Relaxed structures from a DFT study of interstitial O in Y2O3 (Ia-3)

They can include metastable forms and reference structures, such as a clean host or a free molecule. Learned potentials proposed many of the starting structures, and made any amorphous part.

A periodic cell (O97Y64, charge -2), relaxed in DD-r2SCAN (26.7% exact exchange):
161
Lattice="0 -10.5661 -10.5661 10.5661 0 10.5661 -10.5661 -10.5661 0" pbc="T T T"
O -1.601 -11.829 -9.408
O -4.127 -14.244 -9.295
O -6.555 -17.005 -8.961
Y -7.927 -18.495 -7.927
Y -4.963 -15.833 -7.916
Y -2.637 -13.21 -7.923
Y -0.347 -10.566 -7.921
O -6.567 -14.671 -6.856
O -3.957 -11.715 -6.9
O 1.266 -9.424 -6.889
O -6.442 -19.532 -6.546
O -4.136 -17.45 -6.548
O -3.666 -14.59 -6.451
O -1.142 -12.172 -6.549
O -8.95 -17.176 -6.433
O -1.6 -9.305 -6.438
Y -5.266 -13.219 -5.615
Y -0.002 -7.928 -5.629
Y -2.646 -16.197 -5.288
Y -7.929 -15.524 -5.285
Y -2.639 -10.911 -5.281
Y 2.638 -10.219 -5.284
Y -5.284 -18.492 -4.936
Y 0 -13.204 -4.937
O -3.699 -19.86 -4.114
O -6.877 -17.129 -4.121
O -1.607 -14.577 -4.135
O 1.606 -11.832 -4.141
O -3.678 -9.301 -4.129
O -1.169 -17.433 -4.011
O -6.424 -14.259 -3.994
O -4.11 -12.165 -4.006
O 1.155 -8.966 -4.022
O -1.154 -6.888 -4.018
O -4.016 -17.007 -3.678
O -9.281 -14.669 -3.678
O 1.263 -14.69 -3.683
O -1.261 -11.721 -3.683
O 4.01 -9.417 -3.676
Y -0.341 -5.248 -2.674
Y -2.636 -18.497 -2.648
Y -5.624 -15.851 -2.638
Y -0.347 -15.848 -2.643
Y -7.921 -13.221 -2.602
Y -2.64 -13.2 -2.637
Y 2.643 -13.205 -2.646
Y -4.951 -10.559 -2.642
Y 0.345 -10.564 -2.645
Y 5.631 -10.571 -2.637
Y -2.643 -7.923 -2.64
Y 2.633 -7.92 -2.643
O -1.272 -19.963 -1.585
O 1.264 -16.996 -1.6
O -4.01 -14.691 -1.612
O -6.533 -11.723 -1.565
O 4.024 -11.734 -1.618
O -1.265 -9.412 -1.605
O 1.269 -6.429 -1.619
O -1.163 -14.255 -1.28
O 1.149 -12.183 -1.327
O -4.12 -8.963 -1.26
O 6.441 -8.961 -1.268
O 4.125 -6.894 -1.274
O -1.154 -3.673 -1.262
O -1.605 -17.117 -1.158
O 3.678 -14.578 -1.156
O -9.405 -12.172 -1.201
O 1.599 -9.289 -1.173
O -1.603 -6.543 -1.163
O -6.855 -14.596 -1.126
O -3.665 -11.835 -1.146
O 6.883 -11.83 -1.147
Y 0.004 -18.486 -0.348
Y -5.274 -13.205 -0.341
Y 5.267 -13.199 -0.321
Y -0.007 -7.925 -0.332
Y 2.633 -16.17 0.016
Y -2.645 -15.509 -0.002
Y -7.922 -10.912 0.009
Y 2.653 -10.898 -0.018
Y -2.61 -10.225 0.035
Y 7.926 -10.219 0
Y 2.638 -5.623 -0.009
Y -2.646 -4.939 -0.005
Y 0.002 -13.203 0.325
Y -5.279 -7.92 0.344
Y 5.285 -7.921 0.34
Y -0.003 -2.64 0.356
O 3.693 -9.276 1.141
O 1.573 -14.565 1.178
O -1.605 -11.852 1.18
O -6.882 -9.296 1.154
O 1.157 -6.847 1.249
O 6.894 -6.557 1.158
O -3.685 -6.547 1.161
O 1.604 -4.007 1.156
O 1.168 -17.466 1.259
O -4.157 -14.278 1.253
O -6.439 -12.17 1.276
O 4.105 -12.139 1.284
O 9.417 -8.959 1.272
O -1.162 -8.946 1.263
O 1.24 -11.685 1.413
O -1.29 -14.708 1.59
O -4.021 -9.412 1.61
O 6.563 -9.404 1.594
O 4.03 -6.409 1.571
O -1.27 -4.129 1.599
O 1.269 -1.151 1.623
Y 0.332 -15.867 2.63
Y -2.681 -13.211 2.628
Y -5.64 -10.563 2.643
Y 4.958 -10.568 2.646
Y -2.617 -7.951 2.641
Y 2.655 -7.885 2.638
Y 7.92 -7.926 2.649
Y 0.346 -5.274 2.638
Y 5.623 -5.292 2.644
Y 2.64 -2.64 2.643
Y 2.477 -13.043 2.806
Y -0.229 -10.691 2.787
O 1.225 -9.186 3.593
O -4.082 -11.727 3.677
O 9.288 -6.456 3.684
O -1.274 -6.427 3.676
O 4.007 -4.127 3.679
O 1.119 -14.436 4.043
O 4.102 -8.961 3.997
O 6.428 -6.902 4.014
O 1.152 -3.66 4.014
O -1.38 -12.256 4.057
O 1.198 -11.764 4.085
O 1.605 -6.484 4.122
O 6.847 -4.034 4.126
O 3.66 -1.269 4.131
O 3.87 -11.806 4.164
O -1.602 -9.312 4.157
Y 0.005 -7.9 4.923
Y 5.274 -2.644 4.937
Y 2.495 -10.338 5.158
Y -2.666 -10.926 5.278
Y 7.925 -5.615 5.29
Y 2.64 -4.926 5.285
Y 0.124 -13.062 5.511
Y 5.248 -7.957 5.624
O 3.672 -6.545 6.437
O 8.946 -4.019 6.445
O 1.125 -8.964 6.537
O 4.129 -3.684 6.553
O 6.427 -1.606 6.556
O 1.689 -11.792 6.663
O -1.254 -11.692 6.884
O 4.019 -9.404 6.902
O 6.542 -6.446 6.886
Y 0.36 -10.571 7.949
Y 2.642 -7.949 7.897
Y 4.938 -5.288 7.929
Y 7.951 -2.642 7.9
O 6.547 -4.122 8.968
O 4.122 -6.881 9.302
O 1.606 -9.293 9.422

A periodic cell (O97Y64, charge +1, net moment 1 μB), relaxed in r2SCAN:
161
Lattice="0 -10.6089 -10.6089 10.6089 0 10.6089 -10.6089 -10.6089 0" pbc="T T T"
O -1.607 -11.887 -9.451
O -4.145 -14.304 -9.332
O -6.574 -17.063 -9.003
Y -4.956 -15.909 -7.956
Y -2.653 -13.264 -7.961
Y -7.928 -18.555 -7.914
Y -0.338 -10.635 -7.926
O -6.576 -14.751 -6.916
O -4.025 -11.762 -6.921
O 1.277 -9.45 -6.905
O -6.463 -19.621 -6.566
O -4.153 -17.516 -6.57
O -1.164 -12.226 -6.569
O -9.003 -17.181 -6.451
O -3.69 -14.638 -6.455
O -1.615 -9.327 -6.471
Y -5.302 -13.257 -5.653
Y -0.002 -7.956 -5.646
Y -2.656 -16.254 -5.302
Y -7.953 -15.565 -5.305
Y -2.657 -10.945 -5.307
Y 2.643 -10.272 -5.294
Y -5.335 -18.562 -4.968
Y -0.004 -13.247 -4.965
O -3.747 -19.997 -4.207
O -6.911 -17.185 -4.145
O -1.597 -14.64 -4.135
O 1.604 -11.892 -4.139
O -3.695 -9.33 -4.146
O -1.132 -17.52 -3.998
O -6.449 -14.313 -4.033
O -4.141 -12.212 -4.033
O 1.152 -9.003 -4.026
O -1.161 -6.908 -4.032
O -4.008 -17.122 -3.69
O -9.333 -14.756 -3.701
O 1.271 -14.768 -3.684
O -1.276 -11.764 -3.697
O 4.018 -9.453 -3.687
Y -2.654 -18.742 -2.828
Y -0.305 -15.864 -2.69
Y -7.95 -13.279 -2.663
Y -2.658 -13.244 -2.656
Y -4.955 -10.599 -2.658
Y 5.62 -10.641 -2.654
Y -2.652 -7.95 -2.651
Y -0.344 -5.305 -2.652
Y -5.63 -15.922 -2.65
Y 2.652 -13.254 -2.64
Y 0.338 -10.604 -2.644
Y 2.643 -7.954 -2.65
O -1.203 -19.989 -1.591
O 1.184 -17.147 -1.57
O -4.062 -14.695 -1.606
O -6.567 -11.78 -1.622
O 4.022 -11.777 -1.604
O -1.279 -9.446 -1.603
O 1.272 -6.461 -1.606
O -2.109 -17.042 -1.358
O -1.162 -14.337 -1.257
O -9.443 -12.235 -1.28
O 1.152 -12.219 -1.27
O -4.156 -8.99 -1.275
O 6.503 -9.009 -1.32
O 4.149 -6.913 -1.281
O -1.162 -3.699 -1.273
O -6.918 -14.643 -1.165
O 3.686 -14.645 -1.155
O -3.69 -11.871 -1.16
O 6.912 -11.879 -1.155
O 1.604 -9.333 -1.155
O -1.609 -6.577 -1.16
Y -5.33 -13.235 -0.362
O -1.334 -17.153 -0.255
Y 5.305 -13.268 -0.338
Y -0.004 -7.952 -0.341
Y 0.247 -18.796 -0.228
Y 2.65 -16.26 0.011
Y -7.921 -11.004 0.006
Y 2.65 -10.947 0.004
Y -2.659 -10.251 0.005
Y 7.975 -10.262 -0.009
Y 2.652 -5.647 -0.003
Y -2.652 -4.966 0.002
Y -2.746 -15.377 0.106
Y -5.316 -7.957 0.345
Y 5.323 -7.942 0.318
Y 0 -2.66 0.342
Y 0.001 -13.246 0.363
O 3.72 -9.326 1.138
O 6.907 -6.525 1.15
O 1.598 -14.645 1.157
O -1.617 -11.867 1.167
O -6.936 -9.335 1.168
O -3.699 -6.583 1.162
O 1.611 -4.031 1.165
O 1.209 -17.548 1.309
O -4.191 -14.24 1.321
O -6.466 -12.22 1.283
O 4.146 -12.213 1.271
O -1.165 -8.988 1.286
O 9.489 -9.048 1.291
O 1.164 -6.912 1.275
O 1.274 -11.762 1.613
O -4.044 -9.445 1.615
O 6.603 -9.429 1.577
O 4.044 -6.463 1.599
O -1.275 -4.151 1.61
O 1.273 -1.16 1.607
O -1.28 -14.681 1.673
Y 4.977 -10.602 2.635
Y 2.666 -7.954 2.636
Y 7.979 -7.938 2.634
Y 0.342 -15.907 2.654
Y 2.658 -13.26 2.651
Y -2.655 -13.222 2.696
Y -5.657 -10.609 2.66
Y -0.343 -10.595 2.652
Y -2.662 -7.956 2.661
Y 0.344 -5.306 2.651
Y 5.634 -5.302 2.678
Y 2.646 -2.655 2.66
O -4.044 -11.758 3.715
O 1.281 -9.44 3.685
O -1.275 -6.461 3.715
O 9.339 -6.46 3.689
O 4.021 -4.148 3.705
O 1.16 -14.303 4.027
O -1.153 -12.204 4.041
O 4.157 -9.001 4.015
O 6.477 -6.916 4.016
O 1.155 -3.697 4.039
O 3.705 -11.88 4.131
O 1.619 -6.578 4.139
O -1.608 -9.331 4.169
O 6.903 -4.023 4.162
O 3.686 -1.279 4.151
Y 0.02 -7.955 4.947
Y 5.292 -2.653 4.972
Y -2.652 -10.982 5.292
Y 2.665 -10.267 5.281
Y 7.961 -5.645 5.305
Y 2.655 -4.961 5.295
Y 0.006 -13.269 5.647
Y 5.318 -7.955 5.635
O 1.618 -11.889 6.45
O 3.699 -6.577 6.452
O 9.003 -4.023 6.462
O 1.165 -9.008 6.562
O 4.131 -3.696 6.586
O 6.458 -1.625 6.589
O -1.277 -11.753 6.928
O 4.036 -9.445 6.894
O 6.576 -6.459 6.906
Y 0.379 -10.637 7.928
Y 2.669 -7.962 7.913
Y 4.959 -5.303 7.956
Y 7.956 -2.66 7.963
O 6.574 -4.148 9.004
O 4.112 -6.91 9.328
O 1.732 -9.416 9.389

A periodic cell (O97Y64), relaxed in r2SCAN:
161
Lattice="0 -10.6089 -10.6089 10.6089 0 10.6089 -10.6089 -10.6089 0" pbc="T T T"
O -1.603 -11.888 -9.455
O -4.144 -14.308 -9.337
O -6.58 -17.077 -8.999
Y -7.945 -18.58 -7.958
Y -4.962 -15.914 -7.96
Y -2.653 -13.264 -7.962
Y -0.335 -10.622 -7.958
O -6.587 -14.757 -6.921
O -4.031 -11.769 -6.927
O 1.286 -9.463 -6.913
O -6.446 -19.633 -6.588
O -4.15 -17.521 -6.582
O -1.16 -12.225 -6.586
O -8.992 -17.2 -6.465
O -3.701 -14.639 -6.469
O -1.59 -9.347 -6.464
Y -5.309 -13.259 -5.659
Y 0.013 -7.971 -5.647
Y -2.659 -16.253 -5.304
Y -7.96 -15.573 -5.314
Y -2.651 -10.957 -5.316
Y 2.666 -10.28 -5.311
Y -5.307 -18.568 -4.966
Y 0.001 -13.259 -4.965
O -6.921 -17.194 -4.154
O -1.608 -14.633 -4.153
O -3.691 -9.331 -4.152
O -3.698 -19.936 -4.134
O -4.152 -12.21 -4.06
O 1.618 -11.888 -4.146
O -1.169 -17.514 -4.019
O -6.479 -14.298 -4.046
O 1.17 -9.01 -4.031
O -1.148 -6.919 -4.026
O -4.042 -17.072 -3.704
O -9.343 -14.756 -3.704
O 1.264 -14.749 -3.686
O -1.267 -11.761 -3.712
O 4.034 -9.455 -3.7
Y -5.666 -15.91 -2.667
Y -7.985 -13.257 -2.675
Y -2.659 -13.245 -2.665
Y -4.954 -10.58 -2.684
Y 0.348 -10.613 -2.653
Y 2.657 -7.964 -2.653
Y -2.668 -18.547 -2.641
Y -0.362 -15.897 -2.642
Y 2.65 -13.263 -2.645
Y 5.647 -10.612 -2.647
Y -2.647 -7.961 -2.643
Y -0.341 -5.309 -2.649
O -4.054 -14.737 -1.659
O -6.615 -11.73 -1.656
O -1.284 -20.039 -1.609
O 1.259 -17.06 -1.603
O 4.03 -11.77 -1.607
O -1.271 -9.456 -1.604
O 1.279 -6.466 -1.612
O -1.174 -14.292 -1.268
O -9.465 -12.208 -1.278
O 1.154 -12.222 -1.269
O -3.697 -11.806 -1.27
O -4.144 -8.977 -1.278
O 6.459 -9.005 -1.27
O 4.152 -6.913 -1.271
O -1.157 -3.7 -1.279
O -6.963 -14.639 -1.206
O 3.695 -14.641 -1.151
O 6.914 -11.886 -1.157
O 1.612 -9.338 -1.159
O -1.604 -6.578 -1.161
O -1.639 -17.157 -1.142
Y -5.369 -13.189 -0.471
Y -0.015 -18.549 -0.343
Y 5.304 -13.263 -0.341
Y 0 -7.959 -0.348
Y 2.649 -16.259 0.006
Y -2.691 -15.534 0
Y 2.653 -10.958 0.002
Y -7.975 -10.941 -0.001
Y -2.654 -10.287 0
Y 7.958 -10.269 -0.001
Y 2.658 -5.651 -0.006
Y -2.651 -4.962 -0.001
Y -5.302 -7.958 0.342
Y 5.309 -7.964 0.349
Y 0.003 -2.658 0.343
Y -0.009 -13.26 0.352
O -3.622 -13.452 0.859
O -4.524 -14.566 1.199
O 1.599 -14.642 1.163
O -6.475 -12.214 1.237
O -1.546 -11.852 1.192
O -6.906 -9.342 1.156
O 3.696 -9.342 1.159
O -3.698 -6.577 1.157
O 6.913 -6.597 1.196
O 1.613 -4.038 1.156
O 1.164 -17.534 1.276
O 4.147 -12.223 1.278
O -1.159 -8.981 1.273
O 9.459 -9.01 1.274
O 1.157 -6.912 1.271
O -1.287 -14.786 1.643
O 1.289 -11.761 1.616
O -4.024 -9.455 1.604
O 6.583 -9.46 1.609
O 4.015 -6.496 1.621
O -1.273 -4.149 1.604
O 1.28 -1.172 1.611
Y -5.627 -10.635 2.634
Y -0.329 -10.578 2.647
Y -2.653 -7.952 2.648
Y 2.634 -7.969 2.649
Y 7.978 -7.975 2.65
Y 2.673 -2.672 2.634
Y 0.35 -15.931 2.654
Y 2.646 -13.259 2.653
Y 4.957 -10.608 2.653
Y 0.346 -5.304 2.652
Y -2.535 -13.249 2.777
Y 5.595 -5.442 2.765
O -4.001 -11.782 3.725
O 1.273 -9.436 3.709
O -1.278 -6.455 3.699
O 9.343 -6.48 3.707
O 4.025 -4.176 3.727
O 1.145 -14.308 4.032
O 4.143 -8.99 4.031
O 1.164 -3.692 4.025
O -1.111 -12.171 4.064
O 3.689 -11.877 4.147
O 6.486 -6.97 4.07
O 1.604 -6.576 4.148
O 6.91 -4.067 4.12
O 3.716 -1.295 4.131
O -1.612 -9.319 4.15
Y -0.009 -7.943 4.969
Y 5.311 -2.665 4.962
Y -2.649 -10.927 5.33
Y 2.646 -10.255 5.306
Y 7.974 -5.671 5.319
Y 2.635 -4.958 5.32
Y 0.009 -13.257 5.667
Y 5.294 -7.965 5.674
O 1.594 -11.87 6.459
O 3.691 -6.571 6.47
O 8.995 -4.03 6.454
O 1.149 -8.991 6.584
O 4.146 -3.693 6.588
O 6.464 -1.61 6.583
O -1.28 -11.765 6.929
O 4.012 -9.43 6.908
O 6.581 -6.463 6.923
Y 0.334 -10.594 7.962
Y 2.637 -7.945 7.962
Y 4.958 -5.304 7.964
Y 7.954 -2.655 7.961
O 6.579 -4.147 9.002
O 4.135 -6.913 9.338
O 1.592 -9.32 9.456

A periodic cell (O97Y64, charge -2), relaxed in r2SCAN:
161
Lattice="0 -10.6089 -10.6089 10.6089 0 10.6089 -10.6089 -10.6089 0" pbc="T T T"
O -1.607 -11.879 -9.448
O -4.147 -14.302 -9.33
O -6.584 -17.071 -8.997
Y -7.959 -18.57 -7.959
Y -2.648 -13.263 -7.955
Y -0.348 -10.609 -7.954
Y -4.984 -15.898 -7.948
O -6.596 -14.732 -6.884
O -3.971 -11.761 -6.928
O 1.273 -9.464 -6.917
O -6.466 -19.611 -6.575
O -4.155 -17.52 -6.576
O -1.145 -12.222 -6.578
O -8.986 -17.247 -6.456
O -3.68 -14.647 -6.475
O -1.607 -9.341 -6.462
Y -0.003 -7.96 -5.65
Y -5.287 -13.273 -5.636
Y -2.657 -16.262 -5.309
Y -7.961 -15.589 -5.307
Y -2.649 -10.955 -5.302
Y 2.649 -10.261 -5.305
Y -5.305 -18.567 -4.957
Y 0 -13.258 -4.957
O -1.614 -14.634 -4.153
O 1.613 -11.882 -4.16
O -3.713 -19.939 -4.133
O -6.905 -17.201 -4.14
O -3.693 -9.337 -4.148
O -1.172 -17.505 -4.026
O -6.449 -14.316 -4.008
O -4.129 -12.213 -4.02
O 1.157 -9.002 -4.037
O -1.157 -6.916 -4.033
O -4.03 -17.074 -3.693
O 1.27 -14.752 -3.698
O -9.318 -14.729 -3.694
O -1.268 -11.766 -3.698
O 4.025 -9.458 -3.691
Y -2.646 -18.571 -2.658
Y -0.348 -15.913 -2.654
Y 2.654 -13.259 -2.657
Y -4.972 -10.601 -2.653
Y 0.346 -10.606 -2.656
Y -2.654 -7.955 -2.651
Y 2.644 -7.952 -2.654
Y -0.343 -5.269 -2.685
Y -5.645 -15.916 -2.649
Y -7.953 -13.275 -2.613
Y -2.651 -13.253 -2.648
Y 5.653 -10.613 -2.648
O -1.279 -20.046 -1.592
O 1.271 -17.063 -1.607
O -4.024 -14.752 -1.619
O -6.561 -11.769 -1.571
O 4.038 -11.779 -1.625
O -1.272 -9.452 -1.612
O 1.276 -6.452 -1.626
O -1.165 -14.313 -1.287
O 1.151 -12.232 -1.334
O -4.139 -8.999 -1.267
O 6.465 -8.997 -1.275
O 4.144 -6.923 -1.281
O -1.157 -3.687 -1.27
O -1.612 -17.188 -1.161
O 3.693 -14.634 -1.158
O -9.445 -12.221 -1.208
O 1.605 -9.324 -1.176
O -1.61 -6.571 -1.166
O -6.882 -14.653 -1.129
O -3.679 -11.885 -1.148
O 6.911 -11.88 -1.15
Y 0.004 -18.561 -0.349
Y -5.295 -13.258 -0.341
Y 5.289 -13.252 -0.321
Y -0.008 -7.957 -0.333
Y 2.643 -16.234 0.016
Y -2.656 -15.573 -0.003
Y -7.954 -10.955 0.009
Y 2.665 -10.941 -0.018
Y -2.62 -10.266 0.035
Y 7.958 -10.261 0
Y 2.649 -5.645 -0.009
Y -2.657 -4.96 -0.005
Y 0.002 -13.257 0.325
Y -5.3 -7.952 0.345
Y 5.307 -7.953 0.341
Y -0.003 -2.65 0.357
O 3.707 -9.312 1.144
O 1.579 -14.622 1.181
O -1.611 -11.9 1.185
O -6.91 -9.332 1.156
O -3.7 -6.576 1.164
O 6.923 -6.585 1.161
O 1.611 -4.021 1.158
O 1.17 -17.538 1.266
O -4.177 -14.336 1.26
O -6.463 -12.22 1.283
O 4.123 -12.188 1.291
O -1.165 -8.982 1.27
O 9.458 -8.995 1.279
O 1.16 -6.876 1.256
O 1.246 -11.73 1.418
O -1.297 -14.769 1.597
O -4.035 -9.452 1.617
O 6.592 -9.444 1.6
O 4.044 -6.433 1.577
O -1.277 -4.148 1.605
O 1.276 -1.154 1.629
Y 0.331 -15.932 2.64
Y -2.692 -13.265 2.638
Y 2.666 -7.917 2.648
Y 0.346 -5.295 2.649
Y -5.662 -10.606 2.654
Y 4.98 -10.611 2.656
Y -2.627 -7.984 2.651
Y 7.952 -7.958 2.66
Y 5.645 -5.314 2.655
Y 2.65 -2.65 2.654
Y 2.487 -13.096 2.817
Y -0.231 -10.735 2.798
O 1.231 -9.226 3.607
O -4.096 -11.773 3.692
O -1.28 -6.452 3.691
O 9.324 -6.48 3.7
O 4.021 -4.146 3.693
O 4.119 -8.998 4.013
O 6.452 -6.931 4.028
O 1.154 -3.675 4.028
O 1.121 -14.495 4.058
O -1.383 -12.306 4.073
O 1.204 -11.813 4.1
O 1.612 -6.513 4.14
O 6.876 -4.048 4.145
O 3.886 -11.855 4.183
O -1.608 -9.349 4.175
O 3.675 -1.276 4.15
Y 0.005 -7.932 4.943
Y 5.295 -2.655 4.958
Y 2.506 -10.378 5.178
Y -2.678 -10.97 5.299
Y 7.957 -5.637 5.312
Y 2.65 -4.947 5.307
Y 0.126 -13.115 5.535
Y 5.269 -7.989 5.647
O 3.687 -6.574 6.461
O 8.982 -4.034 6.469
O 1.129 -9.001 6.564
O 4.148 -3.699 6.581
O 6.452 -1.613 6.585
O 1.697 -11.84 6.687
O -1.26 -11.738 6.912
O 4.034 -9.444 6.931
O 6.571 -6.47 6.914
Y 2.654 -7.982 7.929
Y 7.984 -2.654 7.932
Y 0.361 -10.614 7.982
Y 4.96 -5.309 7.961
O 6.576 -4.141 9.004
O 4.141 -6.909 9.337
O 1.613 -9.329 9.461
